Relaxed point defects in Sc3RhO6 (R-3)

Each is one defect in a periodic cell, named by the atoms that it adds and removes. Nearby atoms may have rearranged, and its site needn't be the most stable one. Unless it was free, the lattice is the bulk crystal's, which may come from another functional.

Sc in place of one O atom (O47Rh8Sc25, charge +5), loosely relaxed in r2SCAN:
80
Lattice="0 0 -10.3168 -8.832 5.0992 -3.4389 8.832 5.0992 -3.4389" pbc="T T T"
O 0.58 8.798 -16.015
Rh -4.287 7.642 -15.426
Sc -1.327 8.514 -15.097
O 2.662 7.835 -14.512
Rh 0 5.081 -13.694
O -5.136 4.215 -13.07
O -1.036 8.734 -13.074
O 3.532 4.046 -12.942
O 0.559 3.55 -12.359
O 7.341 5.338 -12.449
O -1.539 5.355 -12.409
Sc 5.233 5.644 -12.447
Sc -3.638 5.672 -12.404
O 0.935 6.323 -12.395
Sc 2.249 7.95 -12.428
Rh -0.003 10.162 -12.119
Rh -4.411 2.588 -11.989
Sc -6.656 4.807 -11.665
Sc -1.403 3.567 -11.578
O -5.377 6.436 -11.586
O 3.468 6.415 -11.578
Sc -0.822 7.178 -11.594
O -2.908 7.479 -11.571
Sc 2.13 4.86 -11.515
O 5.491 4.053 -11.057
O -3.397 4.023 -11
O 0.714 8.616 -10.979
O 2.833 2.782 -10.853
Rh 0.013 0.081 -10.324
Rh 4.409 7.64 -10.256
O -1.047 3.629 -9.602
O -7.073 4.883 -9.626
O 1.764 4.933 -9.55
O -0.716 6.763 -9.568
Sc 5.73 4.21 -9.083
O 0.956 1.239 -8.987
O -3.823 6.182 -9.001
Sc 2.277 2.9 -8.886
Sc -3.049 4.243 -8.935
O 2.857 7.94 -8.943
Sc 0.795 8.118 -8.95
O 4.997 6.236 -8.845
Rh -0.019 5.101 -8.559
O -0.926 9.198 -8.364
Sc -0.8 2.052 -8.182
O -4.998 3.915 -8.176
Sc -5.727 5.85 -8.247
Sc 2.992 5.966 -8.227
Sc -2.252 7.34 -8.202
O -2.892 2.3 -8.121
O 3.865 4.054 -8.056
O 7.022 5.158 -7.611
O -1.794 5.281 -7.565
O 0.715 3.48 -7.541
O 1.03 6.554 -7.535
Rh 4.378 2.528 -6.812
O -5.197 6.169 -6.257
O -0.752 1.623 -6.167
Sc 5.451 5.474 -6.187
O 3.475 6.135 -6.164
O -2.543 7.508 -6.177
Sc 0.772 3.058 -5.573
O 2.813 2.686 -5.502
O -3.447 3.787 -5.545
Sc -2.11 5.464 -5.549
Sc 1.357 6.785 -5.546
O 5.224 3.688 -5.404
O -7.467 5.279 -4.975
Sc -2.205 2.3 -4.854
Sc -5.142 4.621 -4.77
O -0.943 3.889 -4.7
O 1.484 4.878 -4.726
O -0.517 6.548 -4.667
Sc 3.442 4.445 -4.547
O -3.571 6.028 -4.107
O 4.99 5.985 -4.142
O 0.971 1.4 -4.035
Sc -0.455 0.553 -2.765
O -2.158 2.078 -2.574
Sc 1.978 2.066 -2.21

Sc in place of one O atom (O47Rh8Sc25, charge -1), loosely relaxed in r2SCAN:
80
Lattice="0 0 -10.3168 -8.832 5.0992 -3.4389 8.832 5.0992 -3.4389" pbc="T T T"
Rh 0.051 10.159 -17.146
O 0.635 8.76 -15.85
Sc -1.34 8.405 -15.066
O 2.639 7.843 -14.422
O 3.726 4.208 -13.075
O -5.144 4.19 -13.028
O -1.063 8.727 -13.043
O -1.546 5.444 -12.575
O 0.642 3.677 -12.55
Sc 5.252 5.574 -12.423
Sc -3.608 5.667 -12.418
O 1.068 6.364 -12.318
Sc 2.292 7.981 -12.35
O 7.44 5.363 -12.218
Rh 4.434 2.565 -12.033
Rh -4.4 2.595 -11.932
Sc -1.288 3.607 -11.808
Sc 2.189 4.829 -11.703
Sc -6.646 4.806 -11.563
O 3.617 6.442 -11.644
O -5.341 6.457 -11.556
Sc -0.682 7.179 -11.611
O -2.888 7.421 -11.578
O -0.578 1.565 -11.366
O 2.665 2.752 -11.031
O 5.508 3.995 -10.988
O -3.381 4.095 -10.984
O 0.979 8.425 -10.868
O -0.998 4.01 -9.858
O 1.928 4.912 -9.676
O -0.927 7.05 -9.661
O -7.072 4.913 -9.567
O 1.22 1.22 -9.284
O 5.128 6.16 -9.204
Sc -0.606 2.231 -9.123
Sc 2.351 2.92 -9.029
Sc -3.003 4.359 -8.977
Sc 0.749 8.102 -8.971
Sc 5.797 4.166 -8.898
O -3.863 6.247 -8.932
O 3.01 7.846 -8.941
Rh 0.198 5.027 -8.555
O -2.69 2.382 -8.225
O -4.932 4.039 -8.17
Sc 2.998 5.926 -8.213
Sc -5.84 5.952 -8.185
Sc -2.253 7.324 -8.171
O 3.859 4.008 -8.122
O -0.995 9 -8.04
O -1.693 5.285 -7.572
O 6.904 5.376 -7.502
O 1.142 6.567 -7.533
O 0.226 2.343 -7.279
Rh -4.351 2.609 -6.9
Rh 4.43 2.567 -6.815
Sc -1.357 1.355 -6.662
O 3.501 6.224 -6.189
O -5.523 6.257 -6.167
O -2.622 7.445 -6.134
O -3.633 3.955 -5.562
Sc -2.059 5.336 -5.572
O 2.866 2.772 -5.542
O 5.382 3.808 -5.514
Sc 6.713 5.425 -5.468
Sc 1.438 6.827 -5.533
O -1.36 2.92 -5.378
Sc 0.727 3.09 -5.414
Rh -0.082 0.058 -5.124
O -0.544 6.534 -4.863
Sc 3.629 4.596 -4.775
O -7.386 4.88 -4.803
O 1.568 4.892 -4.825
Sc -5.298 4.72 -4.716
Sc -2.923 2.35 -4.422
O 0.987 1.5 -4.096
O 5.201 6.039 -4.08
O -3.699 6.058 -4.109
Rh -0.064 5.037 -3.631
O -2.598 2.418 -2.508
Sc 1.347 1.757 -2.096

Sc in place of one O atom (O47Rh8Sc25, charge -3), loosely relaxed in r2SCAN:
80
Lattice="0 0 -10.3168 -8.832 5.0992 -3.4389 8.832 5.0992 -3.4389" pbc="T T T"
O 0.666 8.74 -15.888
Sc -1.34 8.399 -15.041
O -3.697 6.091 -14.387
O 2.637 7.834 -14.395
Rh -8.768 5.071 -13.705
O 3.742 4.187 -13.096
O -1.043 8.613 -13.023
O -5.119 4.254 -12.943
O 0.664 3.699 -12.583
O -1.544 5.49 -12.593
Sc 5.307 5.616 -12.459
Sc -3.6 5.705 -12.385
O 1.073 6.363 -12.28
Sc 2.302 7.976 -12.308
O 7.488 5.276 -12.199
Rh 4.438 2.569 -12.034
Rh -4.406 2.597 -11.923
Sc -1.296 3.627 -11.892
Sc 2.234 4.842 -11.711
O 3.65 6.419 -11.713
Sc -6.651 4.8 -11.543
O -5.341 6.473 -11.514
Sc -0.648 7.167 -11.54
O -2.865 7.441 -11.516
O 2.659 2.774 -11.039
O 5.519 4.012 -10.992
O -3.357 4.104 -11.011
O 1.044 8.423 -10.77
O -0.898 4.092 -10.017
O 1.982 4.95 -9.683
O -7.114 4.892 -9.56
O -0.881 7.029 -9.59
O 1.299 1.19 -9.293
Sc -0.493 2.305 -9.26
O 5.05 6.12 -9.144
Sc 2.388 2.941 -9.025
Sc -2.986 4.299 -8.984
Sc 5.845 4.187 -8.893
O -3.857 6.24 -8.911
Sc 0.799 8.116 -8.849
O -2.401 2.355 -8.708
Rh 0.219 4.971 -8.613
Rh 8.652 5.145 -8.638
O 2.847 7.938 -8.324
O -4.901 4.02 -8.226
Sc -5.832 5.904 -8.196
Sc 2.998 5.955 -8.177
Sc -2.243 7.294 -8.156
O 3.879 4.001 -8.096
O -1.005 9.002 -8.006
O -1.69 5.219 -7.579
O 6.902 5.333 -7.476
O 1.058 6.404 -7.467
O 0.173 2.363 -7.295
Rh -4.339 2.571 -6.907
Sc -1.58 1.596 -6.821
Rh 4.436 2.568 -6.783
O -5.532 6.279 -6.189
O 3.488 6.192 -6.137
O -2.627 7.412 -6.13
O -3.721 4.005 -5.557
Sc -2.095 5.308 -5.569
O 2.842 2.733 -5.536
O 5.395 3.787 -5.478
Sc 6.715 5.422 -5.473
Sc 1.439 6.802 -5.53
O -1.425 2.974 -5.359
Sc 0.684 3.051 -5.435
O -7.437 4.979 -4.866
O -0.553 6.517 -4.9
Sc 3.621 4.56 -4.778
O 1.549 4.848 -4.842
Sc -5.362 4.74 -4.641
Sc -3.061 2.395 -4.458
O 0.925 1.471 -4.137
O 5.181 6.016 -4.124
Rh -0.065 5.049 -3.643
O -2.626 2.413 -2.548
Sc 1.349 1.792 -2.164
O -0.576 1.579 -1.076

Sc in place of one O atom (O47Rh8Sc25, charge +2, atomic moments summing to 1 μB), loosely relaxed in r2SCAN:
80
Lattice="0 0 -10.3168 -8.832 5.0992 -3.4389 8.832 5.0992 -3.4389" pbc="T T T"
Rh 0.013 10.18 -16.986
O 0.573 8.816 -15.584
Sc -1.555 8.277 -15.201
O 2.703 7.797 -14.453
O 5.192 6.005 -14.362
O -1.097 8.658 -13.216
O 3.615 4.195 -13.029
O -1.51 5.365 -12.513
Sc -3.537 5.668 -12.519
O 0.94 6.333 -12.517
O 0.574 3.689 -12.45
Sc 2.254 8.006 -12.406
Sc 5.168 5.617 -12.348
O 7.385 5.31 -12.104
Sc -1.365 3.468 -11.734
Sc -6.368 4.704 -11.731
O -5.288 6.464 -11.719
Sc 2.125 4.801 -11.624
O 3.449 6.451 -11.64
Sc -0.747 7.201 -11.646
O -2.837 7.444 -11.64
O 5.383 3.956 -11.062
O -3.4 4.057 -11.071
O 0.773 8.542 -10.991
O 2.581 2.722 -10.947
Sc -8.813 5.107 -10.366
O -1.077 3.908 -9.773
O -6.919 4.945 -9.749
O 1.775 4.944 -9.58
O -0.722 6.796 -9.605
Sc -3.139 4.342 -9.063
O 4.992 6.217 -9.108
Sc 5.709 4.218 -9.028
O -3.858 6.261 -9.04
O 2.885 7.879 -9.04
Sc 0.801 8.193 -8.989
Sc 2.264 2.903 -8.93
O 0.938 1.148 -8.722
Sc -0.857 2.291 -8.675
Rh -0.014 5.178 -8.587
O -2.83 2.41 -8.218
O -5.01 4.037 -8.196
O 3.811 4.011 -8.2
Sc -5.778 6.005 -8.228
Sc 3.057 5.979 -8.2
Sc -2.261 7.333 -8.241
O -0.945 9.003 -8.037
O 0.557 3.415 -7.585
O -1.823 5.289 -7.645
O 6.707 5.178 -7.486
O 1.061 6.596 -7.534
Rh -4.419 2.579 -6.915
Rh 4.45 2.588 -6.913
O -2.781 7.407 -6.263
O -5.521 6.147 -6.177
O 3.411 6.18 -6.172
O 2.904 2.824 -5.666
O -3.488 3.746 -5.58
Sc -2.195 5.338 -5.645
Sc 0.854 3.208 -5.531
O 5.366 3.776 -5.532
Sc 1.392 6.825 -5.522
Sc 6.669 5.422 -5.431
Rh 4.465 7.615 -5.139
O -0.604 6.459 -4.878
O -0.99 3.821 -4.81
Sc -5.215 4.586 -4.804
Sc -2.364 2.196 -4.652
Sc 3.648 4.601 -4.736
O 1.567 4.93 -4.745
O -7.324 4.903 -4.602
Rh -0.246 0.52 -4.529
O -3.667 6.025 -4.204
O 1.22 1.767 -4.105
Rh -0.006 5.094 -3.49
O -5.02 4.101 -2.822
O -2.589 2.362 -2.686
Sc 1.372 1.734 -2.024
Rh 4.329 2.527 -1.739
O -0.593 1.498 -1.026

Sc in place of one O atom (O47Rh8Sc25, charge +4, atomic moments summing to 0.8 μB), loosely relaxed in r2SCAN:
80
Lattice="0 0 -10.3168 -8.832 5.0992 -3.4389 8.832 5.0992 -3.4389" pbc="T T T"
O 0.616 8.764 -16.002
Rh -4.283 7.649 -15.424
Sc -1.281 8.537 -15.128
O 2.687 7.829 -14.494
Rh -0.003 5.076 -13.689
O -5.13 4.207 -13.069
O -1.026 8.734 -13.082
O 3.546 4.057 -12.942
O 7.317 5.36 -12.475
O -1.536 5.338 -12.386
Sc 5.24 5.647 -12.449
Sc -3.636 5.657 -12.4
O 0.939 6.319 -12.394
Sc 2.252 7.953 -12.431
O 0.563 3.549 -12.348
Rh 0.001 10.163 -12.106
Rh -4.399 2.578 -11.992
Sc -6.689 4.791 -11.693
Sc -1.395 3.531 -11.568
O -5.378 6.427 -11.595
O 3.468 6.416 -11.578
Sc -0.814 7.175 -11.598
O -2.904 7.476 -11.574
Sc 2.134 4.853 -11.522
O 5.503 4.057 -11.058
O -3.393 4.014 -10.992
O 0.725 8.603 -10.98
O 2.843 2.786 -10.848
Rh -0.047 0.205 -10.415
Rh -4.457 7.62 -10.256
Rh 4.411 7.637 -10.255
O -1.053 3.645 -9.59
O -7.069 4.888 -9.632
O 1.763 4.929 -9.553
O -0.717 6.763 -9.57
Sc 5.753 4.21 -9.088
O 0.956 1.268 -9.018
O -3.832 6.184 -8.994
Sc 2.274 2.893 -8.883
Sc -3.051 4.248 -8.933
O 2.866 7.917 -8.939
Sc 0.802 8.129 -8.936
O 5.001 6.228 -8.847
Rh -0.019 5.107 -8.554
O -0.948 9.183 -8.391
Sc -0.795 2.049 -8.2
O -5.003 3.921 -8.167
Sc -5.742 5.855 -8.239
Sc 2.991 5.958 -8.222
Sc -2.25 7.35 -8.204
O -2.893 2.314 -8.126
O 3.877 4.049 -8.063
O 7.033 5.17 -7.593
O -1.797 5.289 -7.56
O 0.718 3.486 -7.534
O 1.037 6.551 -7.533
O -0.752 1.619 -6.172
Sc 5.452 5.466 -6.192
O 3.479 6.129 -6.166
O -5.201 6.177 -6.249
O -2.538 7.517 -6.178
Sc 0.768 3.057 -5.564
O 2.81 2.685 -5.508
O -3.448 3.785 -5.541
Sc -2.117 5.472 -5.54
Sc 1.348 6.816 -5.535
O 5.211 3.681 -5.405
O -7.414 5.198 -5.01
Sc -2.203 2.296 -4.852
Sc -5.159 4.608 -4.766
O -0.948 3.889 -4.704
O 1.483 4.875 -4.723
O -0.533 6.538 -4.67
Sc 3.437 4.45 -4.548
O -3.58 6.026 -4.102
O 4.996 5.978 -4.146
O 0.958 1.413 -4.017
Sc -0.469 0.581 -2.679
O -2.223 2.115 -2.602
Sc 1.954 2.021 -2.165

Sc in place of one O atom (O47Rh8Sc25, charge -2, atomic moments summing to 1 μB), loosely relaxed in r2SCAN:
80
Lattice="0 0 -10.3168 -8.832 5.0992 -3.4389 8.832 5.0992 -3.4389" pbc="T T T"
O 0.656 8.748 -15.876
Sc -1.333 8.406 -15.053
O -3.696 6.085 -14.4
O 2.64 7.838 -14.413
Rh -8.769 5.064 -13.712
O 3.743 4.196 -13.09
O -5.128 4.216 -12.992
O -1.05 8.647 -13.032
O 0.656 3.687 -12.568
O -1.542 5.461 -12.581
Sc 5.284 5.588 -12.45
Sc -3.601 5.685 -12.4
O 1.07 6.36 -12.292
Sc 2.292 7.981 -12.336
O 7.464 5.314 -12.233
Rh 4.44 2.568 -12.036
Rh -4.401 2.595 -11.931
Sc -1.289 3.61 -11.853
Sc 2.217 4.835 -11.711
O 3.635 6.432 -11.705
Sc -6.648 4.802 -11.556
Sc -0.663 7.169 -11.569
O -5.341 6.462 -11.537
O -2.874 7.427 -11.54
O 2.664 2.755 -11.037
O 5.52 4.007 -10.993
O -3.365 4.094 -11
O 1.015 8.427 -10.815
O -0.959 4.03 -9.93
O 1.953 4.929 -9.685
O -7.108 4.905 -9.574
O -0.891 7.03 -9.618
O 1.245 1.208 -9.271
Sc -0.582 2.244 -9.177
O 5.094 6.145 -9.183
Sc 2.362 2.927 -9.031
Sc -2.984 4.337 -8.987
Sc 5.822 4.172 -8.895
O -3.852 6.25 -8.92
Sc 0.793 8.105 -8.906
Rh 0.208 4.987 -8.583
Rh 8.689 5.143 -8.615
O 2.944 7.887 -8.619
O -2.531 2.37 -8.414
O -4.922 4.045 -8.238
Sc -5.841 5.932 -8.203
Sc 2.986 5.929 -8.184
Sc -2.239 7.311 -8.163
O 3.869 4 -8.117
O -0.988 9.004 -8.037
O -1.686 5.253 -7.571
O 6.899 5.344 -7.496
O 1.089 6.477 -7.491
O 0.19 2.361 -7.267
Rh -4.386 2.618 -6.909
Rh 4.433 2.567 -6.802
Sc -1.466 1.489 -6.701
O 3.497 6.208 -6.163
O -5.527 6.276 -6.186
O -2.618 7.435 -6.132
O -3.674 4.011 -5.571
Sc -2.067 5.328 -5.566
O 2.851 2.757 -5.543
O 5.393 3.796 -5.499
Sc 6.72 5.422 -5.483
Sc 1.437 6.811 -5.524
Sc 0.703 3.076 -5.409
O -1.414 2.951 -5.331
O -0.543 6.531 -4.874
Sc 3.632 4.577 -4.779
O -7.402 4.936 -4.833
O 1.567 4.871 -4.826
Sc -5.326 4.741 -4.682
Sc -3.051 2.396 -4.436
O 0.949 1.475 -4.122
O 5.201 6.03 -4.106
Rh -0.058 5.048 -3.634
O -2.611 2.414 -2.535
Sc 1.348 1.774 -2.136
O -0.579 1.571 -1.061

Rh in place of one O atom (O47Rh9Sc24, charge +1), loosely relaxed in r2SCAN:
80
Lattice="0 0 -10.3168 -8.832 5.0992 -3.4389 8.832 5.0992 -3.4389" pbc="T T T"
O 0.565 8.749 -15.872
Rh 4.379 7.662 -15.442
Sc -1.399 8.387 -15.145
O 2.602 7.832 -14.425
O -1.009 8.904 -13.115
O -5.189 4.19 -13.032
O 3.653 4.167 -13.046
O 7.206 5.241 -12.574
O -1.538 5.342 -12.495
O 0.93 6.302 -12.502
O 0.582 3.665 -12.443
Sc -3.626 5.615 -12.428
Sc 5.15 5.559 -12.401
Sc 2.247 7.981 -12.4
Sc -1.393 3.436 -11.737
Sc -6.677 4.769 -11.595
Sc 2.143 4.777 -11.638
O -5.342 6.427 -11.589
O 3.474 6.428 -11.606
Sc -0.773 7.154 -11.632
O -2.849 7.448 -11.632
O 2.648 2.736 -11.017
O 5.43 3.934 -11.002
O -3.395 4.014 -11.006
O 0.789 8.477 -10.986
Rh 7.408 5.793 -10.464
Rh -4.382 7.644 -10.293
O -1.084 3.825 -9.76
O 1.794 4.92 -9.613
O -7.059 4.953 -9.567
O -0.738 6.717 -9.625
O 1.08 1.207 -9.156
Sc 2.358 2.875 -9.004
Sc -3.068 4.272 -8.976
O -3.824 6.19 -9
O 2.886 7.855 -9.024
Sc 0.807 8.139 -8.996
Sc 5.753 4.273 -8.948
O 4.935 6.221 -8.917
Sc -0.613 2.197 -8.691
Rh 0.007 5.114 -8.604
O -4.949 3.948 -8.189
Sc -5.779 5.925 -8.186
Sc 3.02 5.941 -8.162
Sc -2.248 7.304 -8.203
O -0.955 8.95 -8.173
O 3.839 3.994 -8.129
O -2.645 2.241 -7.95
O 0.73 3.396 -7.629
O -1.779 5.252 -7.587
O 1.035 6.543 -7.552
O 7.017 5.268 -7.468
Rh 0.01 10.158 -6.896
Rh -4.378 2.528 -6.833
O -5.483 6.143 -6.174
O -2.654 7.408 -6.197
O 3.353 6.195 -6.146
O 2.92 2.745 -5.56
Sc 0.859 3.047 -5.572
Sc -2.172 5.362 -5.567
O -3.481 3.742 -5.509
O 5.365 3.768 -5.518
Sc 6.652 5.424 -5.463
Sc 1.368 6.806 -5.532
Rh -4.429 7.614 -5.165
Rh -0.032 0.109 -5.057
O -0.938 3.768 -4.82
O 1.526 4.843 -4.78
O -7.318 4.869 -4.762
O -0.592 6.481 -4.774
Sc -2.295 2.176 -4.679
Sc -5.227 4.576 -4.738
Sc 3.622 4.589 -4.747
O 1.05 1.556 -4.105
O -3.68 5.996 -4.138
O 5.114 6.038 -4.088
Rh -0.004 5.052 -3.474
O -2.676 2.374 -2.705
Sc 1.372 1.714 -2.09
O -0.592 1.469 -1.232

Rh in place of one O atom (O47Rh9Sc24, charge +3), loosely relaxed in r2SCAN:
80
Lattice="0 0 -10.3168 -8.832 5.0992 -3.4389 8.832 5.0992 -3.4389" pbc="T T T"
O 0.577 8.75 -15.852
Rh 4.406 7.651 -15.448
Sc -1.375 8.361 -15.168
O 2.632 7.819 -14.437
Rh -8.806 5.087 -13.714
O -1.158 9.011 -13.155
O 3.631 4.16 -13.092
O -5.161 4.165 -13.046
O 0.584 3.659 -12.454
O -1.523 5.309 -12.496
Sc 5.08 5.529 -12.505
O 0.924 6.321 -12.479
O 7.306 5.3 -12.411
Sc -3.618 5.569 -12.444
Sc 2.246 7.98 -12.437
Sc -1.367 3.412 -11.681
Sc -6.648 4.765 -11.621
Sc 2.142 4.76 -11.641
O -5.333 6.424 -11.616
O 3.476 6.426 -11.641
Sc -0.781 7.093 -11.598
O -2.832 7.357 -11.574
O 2.637 2.722 -11.017
O -3.378 3.998 -10.993
O 5.393 3.959 -10.967
O 0.7 8.604 -11.032
Rh 6.86 5.723 -10.461
Rh -4.389 7.622 -10.285
O -1.058 3.777 -9.701
O -7.052 4.926 -9.613
O 1.801 4.919 -9.609
O -0.684 6.711 -9.62
O 1.024 1.232 -9.055
O 5.177 6.19 -9.072
Sc 2.334 2.872 -9.005
Sc -3.086 4.274 -8.985
O -3.825 6.187 -8.999
O 2.895 7.86 -9.032
Sc 0.809 8.167 -8.988
Sc 5.688 4.13 -8.813
Rh 0.024 5.108 -8.581
Sc -0.638 2.24 -8.514
O -4.987 3.955 -8.176
Sc -5.789 5.921 -8.189
Sc 3.029 5.969 -8.204
Sc -2.235 7.296 -8.202
O 3.793 4.008 -8.085
O -0.933 8.949 -8.123
O -2.75 2.246 -8.048
O -1.776 5.252 -7.586
O 1.073 6.551 -7.573
O 0.728 3.416 -7.546
O 7.074 5.294 -7.528
Rh -4.398 2.538 -6.867
O -5.489 6.154 -6.179
O 3.394 6.211 -6.197
O -2.655 7.438 -6.2
O 5.41 3.754 -5.564
Sc -2.172 5.378 -5.573
O 2.938 2.751 -5.549
Sc 0.923 3.126 -5.509
O -3.476 3.735 -5.518
Sc 6.713 5.401 -5.5
Sc 1.399 6.817 -5.548
Rh -0.019 0.053 -5.172
Rh -4.44 7.628 -5.177
O -0.923 3.79 -4.811
Sc 3.658 4.598 -4.81
O 1.573 4.892 -4.755
O -0.576 6.489 -4.769
Sc -5.22 4.598 -4.747
O -7.328 4.878 -4.737
Sc -2.266 2.264 -4.597
O 1.032 1.504 -4.16
O -3.679 6.015 -4.146
O 5.169 6.007 -4.138
Rh 0.012 5.063 -3.467
O -2.653 2.375 -2.682
Sc 1.368 1.711 -2.114
O -0.571 1.453 -1.234

Rh in place of one O atom (O47Rh9Sc24, charge -1), loosely relaxed in r2SCAN:
80
Lattice="0 0 -10.3168 -8.832 5.0992 -3.4389 8.832 5.0992 -3.4389" pbc="T T T"
O 0.604 8.762 -15.905
Sc -1.332 8.526 -15.043
O 2.599 7.811 -14.437
O -5.16 4.208 -13.038
O 3.678 4.19 -13.049
O -0.988 8.634 -13.016
O 7.288 5.276 -12.598
O 0.589 3.676 -12.456
O -1.53 5.342 -12.468
O 0.972 6.283 -12.484
Sc -3.605 5.646 -12.405
Sc 5.228 5.607 -12.402
Sc 2.258 7.973 -12.393
Rh -4.443 2.571 -11.99
Rh 4.437 2.569 -12.031
Sc -1.372 3.446 -11.698
Sc -6.66 4.764 -11.608
Sc 2.174 4.785 -11.641
O -5.338 6.432 -11.579
O 3.486 6.425 -11.597
Sc -0.734 7.125 -11.6
O -2.851 7.451 -11.578
O 2.652 2.744 -11.035
O -3.401 4.042 -10.992
O 5.488 4.011 -10.995
O 0.886 8.339 -10.916
Rh -4.397 7.658 -10.282
O -1.068 3.81 -9.729
O -7.034 4.908 -9.6
O 1.804 4.941 -9.621
O -0.778 6.727 -9.563
O 1.118 1.191 -9.173
Sc 2.363 2.881 -9.01
Sc -3.056 4.287 -8.965
O -3.845 6.227 -8.958
Sc 0.825 8.122 -8.964
Sc 5.867 4.293 -8.948
O 4.93 6.231 -8.933
O 2.919 7.86 -8.92
Sc -0.633 2.102 -8.651
Rh 0.015 5.116 -8.594
Rh 8.818 5.098 -8.577
O -2.839 2.334 -8.159
O -4.979 3.987 -8.176
O 3.89 3.987 -8.171
Sc -5.81 5.946 -8.205
Sc 3.047 5.92 -8.156
Sc -2.257 7.337 -8.176
O -0.952 8.979 -8.209
O 0.805 3.43 -7.676
O -1.774 5.283 -7.562
O 7.033 5.303 -7.484
O 1.05 6.53 -7.537
Rh 0.04 10.167 -6.937
Rh -4.422 2.564 -6.838
Rh -1.419 1.329 -6.678
O -5.46 6.225 -6.19
O -2.604 7.49 -6.155
O 3.377 6.19 -6.138
O 2.865 2.757 -5.575
Sc 0.729 2.998 -5.635
O -3.51 3.834 -5.545
O 5.351 3.786 -5.511
Sc -2.163 5.447 -5.548
Sc 6.657 5.441 -5.494
Sc 1.365 6.798 -5.526
O -0.961 3.866 -4.776
O 1.5 4.843 -4.798
O -7.292 4.899 -4.827
O -0.579 6.539 -4.76
Sc -2.359 2.294 -4.661
Sc -5.228 4.633 -4.737
Sc 3.589 4.581 -4.746
O 1.017 1.51 -4.154
O -3.674 6.046 -4.11
O 5.117 6.042 -4.1
Rh 0 5.089 -3.469
O -2.66 2.401 -2.644
Sc 1.368 1.735 -2.148
O -0.571 1.474 -1.268

Rh in place of one O atom (O47Rh9Sc24, charge -3), loosely relaxed in r2SCAN:
80
Lattice="0 0 -10.3168 -8.832 5.0992 -3.4389 8.832 5.0992 -3.4389" pbc="T T T"
Rh 0.049 10.134 -17.139
O 0.687 8.593 -15.635
Sc -1.284 8.446 -15.116
O 2.766 7.686 -14.438
O -5.069 4.22 -13.064
O -1.05 8.748 -13.097
O 3.631 4.151 -13.037
O -1.565 5.573 -12.628
Sc 5.229 5.59 -12.497
Sc 2.285 7.933 -12.488
O 0.578 3.752 -12.377
O 7.31 5.246 -12.397
Sc -3.662 5.719 -12.444
O 0.933 6.342 -12.445
Rh 0.002 10.193 -12.08
Rh -4.226 2.548 -12.024
Sc -6.595 4.658 -11.658
Sc 2.171 4.77 -11.632
O -5.402 6.438 -11.646
O 3.476 6.405 -11.623
Sc -0.803 7.241 -11.64
O -2.878 7.528 -11.591
Sc -1.463 3.853 -11.532
O 5.435 3.995 -11.052
O 2.653 2.722 -11.005
O 0.761 8.596 -11.019
O -3.152 4.693 -10.793
Rh -4.449 7.613 -10.315
Rh 4.417 7.626 -10.313
O -7.024 4.869 -9.639
O 1.74 4.908 -9.63
O -0.738 6.739 -9.636
O -1.008 3.664 -9.522
Sc 5.744 4.27 -9.071
Sc 2.207 2.828 -9.003
O 4.978 6.218 -8.975
O 2.881 7.862 -9.01
Sc 0.781 8.236 -8.964
O 0.987 1.132 -8.908
Sc -3.055 4.309 -8.9
O -3.892 6.271 -8.856
Rh 0 5.132 -8.564
Sc -0.804 1.985 -8.27
O 3.834 3.906 -8.289
O -2.889 2.302 -8.206
O -5.006 3.952 -8.188
Sc -5.811 5.894 -8.204
Sc 2.999 5.895 -8.24
Sc -2.228 7.32 -8.18
O -1.003 8.993 -8.215
O 7.017 5.243 -7.674
O 0.733 3.47 -7.585
O 1.006 6.67 -7.586
O -1.774 5.296 -7.541
O 3.144 5.73 -6.321
O -0.757 1.626 -6.214
O -5.418 6.15 -6.203
O -2.621 7.482 -6.174
Sc 6.431 5.316 -5.699
O 2.829 2.687 -5.61
Sc 0.781 3.026 -5.589
O -3.45 3.743 -5.57
O 5.3 3.642 -5.518
Sc -2.176 5.42 -5.539
Sc 1.455 6.706 -5.539
Rh -4.416 7.64 -5.178
O -0.937 3.876 -4.78
Sc 3.565 4.508 -4.76
O -0.566 6.451 -4.846
Sc -2.225 2.226 -4.726
Sc -5.199 4.569 -4.744
O 1.516 4.773 -4.669
O -7.25 4.926 -4.741
O 1.05 1.442 -4.176
O 5.077 5.875 -4.161
O -3.67 6.027 -4.184
Rh -0.004 5.108 -3.454
O -2.381 2.515 -2.722
Sc 1.424 1.742 -2.152
Rh -0.865 1.603 -1.38
